Relaxed structures from a DFT study of interstitial Al in B4C (Cm)

They can include metastable forms and reference structures, such as a clean host or a free molecule. Learned potentials proposed many of the starting structures, and made any amorphous part.

A periodic cell (96 B and 24 C atoms), relaxed in r2SCAN:
120
Lattice="-4.8622 0 8.8409 -8.7521 -5.594 -0.0004 8.7521 -5.594 0.0004" pbc="T T T"
B 0.872 -9.751 0.524
B -3.504 -6.954 0.524
B 0.873 -7.031 0.524
B 5.248 -6.954 0.524
B -3.503 -4.234 0.523
B 0.872 -4.157 0.524
B 5.249 -4.234 0.524
B 0.873 -1.437 0.524
B -1.996 -9.293 1.344
B -1.995 -7.493 1.343
B -6.372 -6.496 1.344
B 2.381 -6.496 1.345
B -6.371 -4.696 1.342
B 2.381 -4.696 1.343
B -1.996 -3.699 1.344
B -1.995 -1.899 1.343
B -0.571 -10.279 1.431
B -4.947 -7.481 1.43
B 3.805 -7.481 1.431
B -0.571 -6.501 1.433
B -0.571 -4.684 1.431
B -4.947 -3.704 1.433
B 3.805 -3.704 1.433
B -0.571 -0.907 1.433
B 0.945 -9.765 2.273
B -3.432 -6.968 2.273
B 0.945 -7.016 2.272
B 5.321 -6.968 2.273
B -3.431 -4.219 2.272
B 0.945 -4.171 2.273
B 5.321 -4.219 2.272
B 0.945 -1.423 2.272
B -2.556 -8.39 2.79
B -6.932 -5.593 2.79
B 1.82 -5.593 2.79
B -2.556 -2.796 2.79
B -4.352 -8.391 2.904
B -8.728 -5.594 2.903
B 0.024 -5.594 2.904
B -4.352 -2.797 2.904
C 1.075 -8.391 3.098
C -3.302 -5.594 3.098
C 5.451 -5.593 3.098
C 1.075 -2.797 3.098
B -0.269 -8.39 3.573
B -4.645 -5.593 3.573
B 4.108 -5.593 3.574
B -0.269 -2.796 3.574
C -1.607 -8.39 4.08
C -5.983 -5.593 4.08
C 2.769 -5.593 4.081
C -1.607 -2.796 4.08
C -5.076 -8.391 4.394
C -9.452 -5.594 4.394
B -2.432 -5.595 4.419
C -0.7 -5.594 4.394
B -6.808 -2.798 4.419
C -5.076 -2.797 4.394
B 1.944 -2.798 4.42
B -2.432 -0.001 4.419
B -1.559 -9.751 4.945
B -5.935 -6.954 4.944
B -1.558 -7.031 4.944
B 2.817 -6.954 4.945
B -5.934 -4.234 4.944
B -1.559 -4.157 4.945
B 2.818 -4.234 4.944
B -1.558 -1.437 4.944
B -4.427 -9.293 5.765
B -4.426 -7.493 5.763
B -8.803 -6.496 5.764
B -0.051 -6.496 5.765
B -8.802 -4.696 5.763
B -0.05 -4.696 5.763
B -4.427 -3.699 5.765
B -4.426 -1.899 5.763
B -3.002 -10.279 5.851
B -7.378 -7.482 5.851
B 1.374 -7.481 5.851
B -3.002 -6.501 5.854
B -3.002 -4.684 5.851
B -7.378 -3.704 5.853
B 1.374 -3.704 5.854
B -3.002 -0.907 5.854
B -1.487 -9.765 6.693
B -5.863 -6.968 6.693
B -1.486 -7.016 6.692
B 2.89 -6.968 6.694
B -5.863 -4.219 6.692
B -1.487 -4.171 6.693
B 2.89 -4.219 6.693
B -1.486 -1.423 6.692
B -4.987 -8.39 7.211
B -9.363 -5.593 7.21
B -0.611 -5.593 7.211
B -4.987 -2.796 7.211
B -6.783 -8.391 7.324
B -11.159 -5.594 7.324
B -2.407 -5.594 7.324
B -6.783 -2.797 7.324
C -1.357 -8.391 7.518
C -5.733 -5.594 7.518
C 3.02 -5.593 7.519
C -1.357 -2.797 7.518
B -2.7 -8.39 7.994
B -7.076 -5.593 7.994
B 1.676 -5.593 7.994
B -2.7 -2.796 7.994
C -4.038 -8.39 8.501
C -8.414 -5.593 8.501
C 0.338 -5.593 8.501
C -4.038 -2.796 8.501
C -7.507 -8.391 8.814
C -11.883 -5.594 8.814
B -4.863 -5.595 8.84
C -3.131 -5.594 8.815
B -9.239 -2.798 8.84
C -7.507 -2.797 8.814
B -0.487 -2.798 8.84
B -4.863 -0.001 8.84

A periodic cell (1 Al, 96 B and 24 C atoms, charge +3), relaxed in r2SCAN with forces of up to 0.21 eV/Å left:
121
Lattice="-4.8622 0 8.8409 -8.7521 -5.594 -0.0004 8.7521 -5.594 0.0004" pbc="T T T"
B 0.859 -9.748 0.516
B -3.513 -6.961 0.51
B 0.862 -7.036 0.515
B 5.199 -6.932 0.508
B -3.55 -4.255 0.507
B 0.9 -4.167 0.506
B 5.242 -4.229 0.511
B 0.904 -1.428 0.507
B -2.001 -9.291 1.326
B -2.001 -7.494 1.324
B -6.352 -6.482 1.334
B 2.37 -6.506 1.339
B -6.382 -4.685 1.338
B 2.401 -4.709 1.331
B -2.08 -3.722 1.295
B -2.083 -1.875 1.294
B -0.581 -10.268 1.428
B -4.946 -7.483 1.426
B 3.785 -7.484 1.433
B -0.581 -6.514 1.429
B -0.561 -4.72 1.42
B -4.966 -3.703 1.434
B 3.806 -3.705 1.429
B -0.56 -0.873 1.425
B 0.935 -9.753 2.27
B -7.744 -6.982 2.294
B -3.43 -6.971 2.256
B 0.936 -7.029 2.269
B 5.288 -6.954 2.281
B -3.461 -4.234 2.279
B 1.005 -4.206 2.294
B 5.323 -4.217 2.257
Al -0.571 -2.798 2.348
B -2.548 -8.39 2.773
B -6.926 -5.565 2.797
B 1.826 -5.622 2.795
B -2.608 -2.796 2.831
B -4.331 -8.391 2.892
B -8.735 -5.57 2.914
B 0.018 -5.62 2.914
B -4.383 -2.798 2.918
C 1.063 -8.391 3.094
C -3.308 -5.602 3.085
C 5.444 -5.587 3.087
C 1.123 -2.797 3.155
B -0.277 -8.391 3.584
B -4.648 -5.597 3.568
B 4.103 -5.59 3.568
C -1.62 -8.39 4.074
C -5.984 -5.581 4.079
C 2.767 -5.604 4.078
C -1.516 -2.795 4.127
B -6.68 -8.392 4.371
C -5.013 -8.389 4.397
B 1.934 -8.391 4.414
C -9.474 -5.571 4.384
B -2.456 -5.605 4.411
C -0.723 -5.614 4.383
B 6.297 -5.584 4.412
C -5.09 -2.795 4.402
B 0.091 -2.798 4.401
B -1.577 -9.743 4.939
B -1.574 -7.038 4.937
B 2.809 -6.959 4.945
B -5.919 -6.933 4.931
B 2.835 -4.255 4.931
B -5.94 -4.227 4.945
B -1.608 -4.17 4.945
B -1.604 -1.423 4.945
B -8.849 -6.487 5.709
B -0.099 -4.703 5.706
B -4.432 -9.3 5.761
B -7.395 -7.498 5.789
B -4.431 -7.484 5.76
B 1.364 -7.482 5.842
B -0.056 -6.506 5.752
B -8.808 -4.684 5.751
B -7.388 -3.704 5.844
B -4.439 -3.698 5.77
B 1.358 -3.685 5.791
B -4.439 -1.898 5.768
B -3.014 -10.28 5.854
B -3.013 -6.501 5.856
B -3.03 -4.692 5.854
B -3.029 -0.901 5.855
B -1.49 -9.765 6.687
B -5.876 -6.957 6.687
B -1.488 -7.016 6.686
B 2.875 -6.97 6.692
B -5.876 -4.217 6.69
B -1.511 -4.174 6.689
B 2.876 -4.23 6.686
B -1.51 -1.42 6.689
B -5.021 -8.391 7.207
B -9.367 -5.602 7.2
B -0.613 -5.584 7.198
B -5.001 -2.796 7.214
B -6.818 -8.39 7.306
B -11.164 -5.594 7.318
B -2.411 -5.594 7.317
B -6.8 -2.797 7.311
C -1.376 -8.391 7.512
C -5.747 -5.593 7.512
C 3.006 -5.594 7.513
C -1.361 -2.797 7.498
B -2.728 -8.39 7.972
B -7.092 -5.594 7.984
B 1.661 -5.594 7.985
B -2.704 -2.796 7.973
C -4.067 -8.39 8.491
C -8.431 -5.602 8.489
C 0.322 -5.586 8.489
C -4.04 -2.796 8.506
C -7.525 -8.391 8.795
B -0.512 -8.392 8.828
C -11.88 -5.587 8.809
B -4.863 -5.598 8.821
C -3.128 -5.599 8.808
B 3.889 -5.593 8.822
C -7.549 -2.795 8.785
B -0.502 -2.799 8.83

A periodic cell (1 Al, 96 B and 24 C atoms, charge +1), relaxed in r2SCAN with forces of up to 0.23 eV/Å left:
121
Lattice="-4.8622 0 8.8409 -8.7521 -5.594 -0.0004 8.7521 -5.594 0.0004" pbc="T T T"
B -4.379 -8.384 0.02
C -2.653 -8.382 0.002
B 0.014 -5.609 0.022
B 5.305 -6.929 0.426
B 0.88 -9.74 0.527
B 0.89 -7.034 0.543
B -3.519 -6.942 0.542
B -3.505 -4.221 0.47
B 0.875 -4.149 0.527
B 0.89 -1.422 0.521
B 5.238 -4.226 0.551
B -1.944 -1.877 1.246
B 3.841 -7.414 1.282
B 2.396 -6.46 1.345
B -6.37 -4.684 1.342
B -1.975 -3.699 1.284
B -0.573 -10.264 1.425
B -2.018 -9.297 1.374
B -1.996 -7.49 1.364
B -6.37 -6.485 1.353
B -0.565 -4.694 1.427
B 2.378 -4.669 1.363
B -4.953 -3.669 1.365
B -0.547 -0.892 1.402
B -4.956 -7.47 1.451
B -0.561 -6.511 1.453
B 3.796 -3.691 1.457
B 5.412 -6.888 2.136
B -3.427 -4.19 2.194
B 0.947 -9.757 2.278
B -3.442 -6.959 2.295
B 0.966 -7.014 2.288
B 0.929 -4.16 2.281
B 5.275 -4.247 2.322
B 0.934 -1.417 2.27
B -2.516 -2.742 2.657
B -4.362 -2.62 2.675
B -2.565 -8.396 2.81
B -6.952 -5.597 2.798
B 1.822 -5.565 2.816
B -4.365 -8.399 2.937
B -8.743 -5.593 2.886
B 0.027 -5.597 2.901
C 1.118 -8.389 3.114
C 5.339 -5.64 3.098
C -3.333 -5.52 3.138
C 1.029 -2.784 3.124
B -4.71 -5.737 3.536
B -0.226 -8.408 3.585
B -0.32 -2.816 3.582
B 3.973 -6.1 3.67
C -1.583 -8.403 4.072
C -6.019 -5.652 4.089
C 2.689 -5.481 4.133
C -1.678 -2.803 4.088
C -4.982 -2.091 4.074
Al -3.614 -3.578 4.327
B -6.835 -8.377 4.446
C -5.089 -8.389 4.417
C -9.469 -5.604 4.368
B -2.41 -5.638 4.449
C -0.689 -5.611 4.397
B 6.264 -5.612 4.392
B -6.639 -2.783 4.361
B -1.571 -9.774 4.918
B 2.809 -4.185 4.942
B -1.558 -1.411 4.947
B -1.533 -7.069 4.951
B -5.949 -6.979 4.972
B 2.684 -6.8 4.96
B -5.859 -4.342 5.02
B -1.521 -4.201 4.983
B -8.792 -4.704 5.713
B -4.382 -1.95 5.706
B -3.013 -10.286 5.841
B -4.431 -9.293 5.77
B -4.433 -7.501 5.784
B -8.796 -6.503 5.763
B -0.028 -6.516 5.767
B -0.02 -4.705 5.777
B -7.314 -3.742 5.793
B -7.385 -7.486 5.882
B 1.393 -7.517 5.856
B -2.981 -6.548 5.874
B 1.38 -3.694 5.875
B -2.995 -0.913 5.878
B -2.958 -4.781 5.989
B -4.469 -3.922 6.002
B -1.479 -9.778 6.658
B -5.869 -6.986 6.721
B -1.463 -7.038 6.695
B -1.45 -4.185 6.732
B 2.896 -4.221 6.698
B -5.837 -1.392 6.679
B -1.476 -1.425 6.695
B -5.912 -4.293 6.772
B -4.986 -8.398 7.229
B -9.358 -5.592 7.192
B -0.573 -5.602 7.214
B -4.979 -2.831 7.219
B -11.149 -5.587 7.32
B -6.759 -2.818 7.303
B -6.786 -8.4 7.353
B -2.356 -5.634 7.38
C -1.348 -8.414 7.478
C 3.062 -5.614 7.505
C -1.353 -2.8 7.53
C -5.755 -5.659 7.592
B -2.69 -8.408 7.975
B -7.091 -5.638 8.042
B 1.722 -5.549 7.963
B -2.695 -2.782 8.016
C -4.018 -8.382 8.507
C -8.443 -5.592 8.499
C 0.384 -5.55 8.472
C -4.038 -2.781 8.508
B -4.839 -11.176 8.829
B -0.468 -8.379 8.769
C -11.866 -5.583 8.815
C -3.122 -5.586 8.836
C -7.484 -2.794 8.754

A periodic cell (1 Al, 96 B and 24 C atoms, charge -3), relaxed in r2SCAN with forces of up to 0.18 eV/Å left:
121
Lattice="-4.8622 0 8.8409 -8.7521 -5.594 -0.0004 8.7521 -5.594 0.0004" pbc="T T T"
C -2.659 -8.417 0.021
B -0.058 -5.581 0.025
B 8.718 -5.602 0.005
B 4.349 -2.832 0.053
B 3.836 -8.402 0.161
B 5.087 -6.983 0.438
B 0.84 -4.169 0.548
B 5.217 -4.246 0.545
B 0.872 -1.43 0.546
B 0.837 -9.76 0.559
B -3.541 -7.034 0.565
B 0.855 -7.03 0.556
B -3.59 -4.407 0.607
B -1.916 -2.013 1.266
B -2.017 -9.319 1.371
B -2.013 -7.518 1.376
B -6.379 -6.518 1.389
B 2.362 -6.467 1.414
B -6.409 -4.744 1.407
B 2.353 -4.692 1.371
B -2.036 -3.882 1.405
B -0.596 -10.311 1.462
B -4.962 -7.526 1.494
B 3.762 -7.44 1.527
B -0.578 -6.521 1.47
B -0.585 -4.729 1.512
B -5.009 -3.819 1.519
B 3.786 -3.729 1.484
B -0.566 -0.949 1.502
B -3.409 -1.42 2.211
B -3.445 -7.014 2.314
B 0.939 -7.014 2.302
B -3.479 -4.285 2.325
B 5.311 -4.252 2.298
B -7.826 -4.193 2.298
B 0.934 -4.167 2.304
B 0.949 -1.436 2.302
B -2.561 -2.857 2.735
B -2.566 -8.421 2.822
B -6.953 -5.614 2.833
B 1.808 -5.569 2.825
B -8.726 -5.614 2.928
B 0.038 -5.601 2.942
B -4.353 -2.828 2.896
B -4.363 -8.414 2.96
C 1.094 -8.401 3.115
C 5.497 -5.649 3.084
C 1.089 -2.797 3.139
C -3.306 -5.666 3.16
B 4.143 -5.594 3.505
B -0.292 -2.795 3.485
B -0.25 -8.392 3.58
B -4.649 -5.577 3.59
C -1.586 -8.399 4.099
C -5.99 -5.582 4.109
C 2.819 -5.528 4.06
C -1.609 -2.802 4.053
C -9.447 -5.618 4.395
B -2.409 -5.606 4.437
C -0.682 -5.58 4.413
B -6.73 -2.767 4.387
C -5.002 -2.771 4.358
B -2.413 -0.017 4.407
B -6.81 -8.369 4.474
C -5.08 -8.363 4.452
B -1.523 -9.777 4.948
B 2.911 -6.91 4.871
B -1.537 -4.153 4.934
B -1.531 -1.443 4.928
B -1.533 -7.026 4.959
B -5.94 -6.921 5.014
B -5.896 -4.22 4.957
B 2.835 -4.2 4.989
B -4.362 -3.692 5.726
B -4.334 -1.876 5.67
B -3.01 -10.285 5.841
B -4.426 -9.254 5.816
B -4.438 -7.441 5.84
B 1.482 -7.413 5.776
B -8.784 -6.491 5.793
B -0.009 -6.463 5.78
B -8.77 -4.712 5.811
B -2.967 -4.679 5.837
B -0.028 -4.676 5.779
B -7.279 -3.644 5.83
B -2.966 -0.908 5.811
B -7.376 -7.467 5.902
B -2.992 -6.481 5.874
B 1.39 -3.685 5.895
B 3.078 -6.85 6.58
B -1.481 -6.989 6.684
B -10.28 -4.22 6.683
B -5.751 -4.174 6.698
B -1.477 -4.17 6.696
B -1.494 -1.439 6.686
B -5.861 -9.788 6.755
B -5.927 -6.877 6.804
B -4.846 -2.747 7.139
B -0.582 -5.569 7.239
B -6.512 -2.592 7.222
B -4.972 -8.347 7.27
B -9.386 -5.655 7.277
B -11.189 -5.618 7.317
B -2.402 -5.59 7.333
B -6.784 -8.374 7.375
C -1.439 -8.396 7.397
C 2.987 -5.566 7.513
C -1.354 -2.805 7.535
C -5.892 -5.46 7.625
Al -8.338 -3.242 7.669
B -2.677 -2.805 8.044
B 1.672 -6.052 8.14
B -2.568 -8.401 8.345
B -7.296 -4.995 8.273
C -4.018 -2.793 8.525
C -7.149 -1.944 8.538
C -4.026 -8.394 8.556
C -8.567 -5.759 8.603
C 0.284 -5.544 8.554
C -11.904 -5.608 8.837
C -3.152 -5.599 8.836

A periodic cell (1 Al, 96 B and 24 C atoms, charge -2, net moment 1 μB), relaxed in r2SCAN with forces of up to 0.18 eV/Å left:
121
Lattice="-4.8622 0 8.8409 -8.7521 -5.594 -0.0004 8.7521 -5.594 0.0004" pbc="T T T"
C -2.658 -8.403 0.018
C -7.043 -5.611 0.005
B -0.026 -5.591 0.021
B 8.716 -5.606 0.007
B 4.354 -2.814 0.046
B 3.934 -8.473 0.164
B 5.098 -6.983 0.433
B 0.842 -4.166 0.549
B 5.216 -4.235 0.543
B 0.83 -9.771 0.565
B -3.544 -7.005 0.561
B 0.869 -7.039 0.554
B -3.667 -4.359 0.61
B 0.867 -1.432 0.553
B -1.921 -2.005 1.263
B -2.022 -9.311 1.371
B -2.014 -7.51 1.372
B -6.385 -6.514 1.396
B 2.365 -6.471 1.396
B -6.432 -4.741 1.426
B 2.356 -4.689 1.366
B -2.06 -3.876 1.359
B -0.606 -10.309 1.462
B -4.965 -7.511 1.489
B 3.768 -7.457 1.51
B -0.57 -6.528 1.465
B -0.59 -4.739 1.495
B 3.785 -3.717 1.478
B -0.574 -0.946 1.504
B -5.068 -3.782 1.564
B -3.415 -1.415 2.21
B 0.91 -9.788 2.307
B -3.447 -7.001 2.309
B 0.943 -7.017 2.299
B -3.48 -4.281 2.319
B 0.931 -4.168 2.302
B 5.306 -4.241 2.296
B 0.941 -1.435 2.31
B -2.565 -2.845 2.725
B -2.572 -8.41 2.82
B -6.963 -5.614 2.844
B 1.812 -5.575 2.819
B -8.734 -5.609 2.933
B 0.035 -5.604 2.938
B -4.364 -2.834 2.9
B -4.366 -8.404 2.957
C 1.089 -8.399 3.116
C 5.497 -5.644 3.083
C 1.087 -2.801 3.141
C -3.31 -5.653 3.157
B 4.142 -5.573 3.497
B -0.287 -2.791 3.508
B -0.26 -8.382 3.569
B -4.652 -5.6 3.601
C -1.616 -2.801 4.045
C -1.592 -8.393 4.097
C -5.994 -5.587 4.115
C 2.818 -5.532 4.058
C -9.44 -5.605 4.408
B -2.411 -5.602 4.438
C -0.682 -5.58 4.411
B -6.744 -2.767 4.391
C -5.016 -2.785 4.366
B -2.414 -0.012 4.406
B -6.805 -8.375 4.472
C -5.076 -8.365 4.452
B -1.545 -9.764 4.945
B 2.912 -6.911 4.872
B -1.538 -4.151 4.936
B -1.533 -1.444 4.93
B -1.535 -7.023 4.959
B -5.937 -6.928 5.015
B -5.889 -4.226 4.959
B 2.835 -4.205 4.989
B -4.362 -3.694 5.735
B -4.335 -1.883 5.681
B -3.019 -10.289 5.837
B -4.429 -9.258 5.815
B -4.433 -7.447 5.84
B 1.481 -7.408 5.775
B -8.785 -6.502 5.793
B -0.01 -6.461 5.778
B -8.787 -4.717 5.791
B -2.966 -4.68 5.844
B -0.027 -4.673 5.779
B -7.279 -3.644 5.821
B -2.966 -0.908 5.817
B -7.371 -7.47 5.901
B -2.99 -6.483 5.876
B 1.391 -3.687 5.895
B 3.075 -6.848 6.581
B -1.54 -9.81 6.681
B -1.477 -6.984 6.689
B -5.763 -4.181 6.711
B -1.474 -4.167 6.698
B -1.493 -1.437 6.689
B -5.861 -9.791 6.756
B -5.916 -6.889 6.801
B -4.84 -2.752 7.144
B -0.578 -5.567 7.239
B -6.508 -2.587 7.232
B -4.966 -8.354 7.271
B -11.19 -5.614 7.323
B -9.38 -5.645 7.255
B -2.397 -5.588 7.334
B -6.783 -8.373 7.375
C -1.423 -8.392 7.412
C 2.99 -5.567 7.512
C -1.354 -2.799 7.533
C -5.861 -5.483 7.626
Al -8.313 -3.284 7.638
B 1.671 -6.044 8.135
B -2.674 -2.804 8.052
B -2.566 -8.465 8.307
B -7.21 -5.065 8.344
C -4.017 -2.792 8.528
C -7.149 -1.943 8.531
C -4.01 -8.407 8.559
C -8.555 -5.707 8.586
C 0.286 -5.538 8.556
C -3.141 -5.596 8.835

A periodic cell (1 Al, 96 B and 24 C atoms, net moment 1 μB), relaxed in r2SCAN with forces of up to 0.23 eV/Å left:
121
Lattice="-4.8622 0 8.8409 -8.7521 -5.594 -0.0004 8.7521 -5.594 0.0004" pbc="T T T"
B -4.379 -8.384 0.02
B 0.012 -5.61 0.015
B 5.309 -6.933 0.421
B 0.88 -9.745 0.527
B 0.894 -7.033 0.54
B -3.513 -6.94 0.54
B -3.509 -4.224 0.477
B 0.878 -4.154 0.528
B 5.248 -4.223 0.542
B 0.891 -1.425 0.527
B -1.941 -1.881 1.244
B 3.844 -7.412 1.277
B 2.4 -6.462 1.342
B -6.368 -4.687 1.346
B -1.973 -3.702 1.286
B -0.573 -10.267 1.423
B -2.011 -9.289 1.367
B -4.95 -7.474 1.448
B -1.995 -7.482 1.365
B -6.366 -6.489 1.357
B -0.556 -6.512 1.448
B -0.563 -4.698 1.424
B 2.384 -4.673 1.363
B -4.952 -3.665 1.368
B -0.547 -0.893 1.403
B 3.804 -3.694 1.453
B 5.426 -6.881 2.128
B -3.432 -4.183 2.207
B 0.944 -9.76 2.276
B -3.444 -6.954 2.295
B 0.972 -7.019 2.287
B 0.933 -4.168 2.281
B 5.293 -4.236 2.31
B 0.936 -1.419 2.272
B -2.51 -2.74 2.65
B -4.372 -2.601 2.677
B -2.554 -8.389 2.807
B -6.953 -5.6 2.801
B 1.835 -5.57 2.819
B -4.359 -8.396 2.93
B -8.744 -5.592 2.888
B 0.032 -5.605 2.899
C 1.117 -8.396 3.104
C 5.367 -5.619 3.076
C -3.359 -5.522 3.144
C 1.031 -2.789 3.121
B -0.209 -8.416 3.632
B -4.735 -5.644 3.606
B -0.318 -2.822 3.575
B 4.019 -6.078 3.675
C -1.582 -8.406 4.08
C -6.056 -5.666 4.111
C 2.705 -5.491 4.136
C -1.671 -2.801 4.086
C -4.918 -2.009 4.053
Al -3.612 -3.507 4.343
C -5.088 -8.392 4.414
C -9.468 -5.607 4.375
B -2.422 -5.63 4.449
C -0.693 -5.611 4.393
B 6.266 -5.611 4.39
B -6.646 -2.814 4.363
B 1.917 -2.792 4.447
B -1.571 -9.78 4.925
B 2.81 -4.195 4.941
B -1.558 -1.411 4.949
B -1.547 -7.067 4.951
B -5.957 -6.988 4.972
B 2.662 -6.833 4.959
B -5.885 -4.302 4.988
B -1.521 -4.204 4.98
B -8.797 -4.716 5.74
B -4.376 -1.963 5.71
B -3.016 -10.29 5.841
B -4.433 -9.295 5.769
B -4.436 -7.503 5.783
B 1.376 -7.543 5.829
B -8.801 -6.511 5.773
B -0.03 -6.525 5.756
B -0.023 -4.711 5.773
B -7.357 -3.752 5.84
B -7.388 -7.496 5.885
B -2.987 -6.543 5.876
B 1.38 -3.703 5.875
B -3 -0.918 5.883
B -2.971 -4.773 5.994
B -4.45 -3.878 6.004
B -1.486 -9.785 6.665
B -5.872 -6.992 6.719
B -1.465 -7.041 6.691
B -5.912 -4.294 6.748
B -1.45 -4.19 6.726
B 2.896 -4.226 6.698
B -5.819 -1.397 6.659
B -1.484 -1.431 6.699
B -4.987 -8.401 7.228
B -9.368 -5.602 7.203
B -0.574 -5.608 7.21
B -5.011 -2.834 7.247
B -11.153 -5.595 7.324
B -6.768 -2.841 7.307
B -6.787 -8.403 7.352
B -2.356 -5.638 7.375
C -1.349 -8.417 7.479
C 3.068 -5.62 7.5
C -1.36 -2.808 7.531
C -5.75 -5.659 7.579
B 1.726 -5.563 7.945
B -2.688 -8.406 7.979
B -7.095 -5.597 8
B -2.709 -2.788 8.004
C -4.018 -8.386 8.507
C -8.438 -5.592 8.5
C 0.391 -5.552 8.463
C -4.044 -2.782 8.518
C -7.512 -8.378 8.838
B -0.464 -8.381 8.769
B -13.593 -5.588 8.828
C -11.867 -5.59 8.819
C -3.122 -5.584 8.832
C -7.482 -2.807 8.756
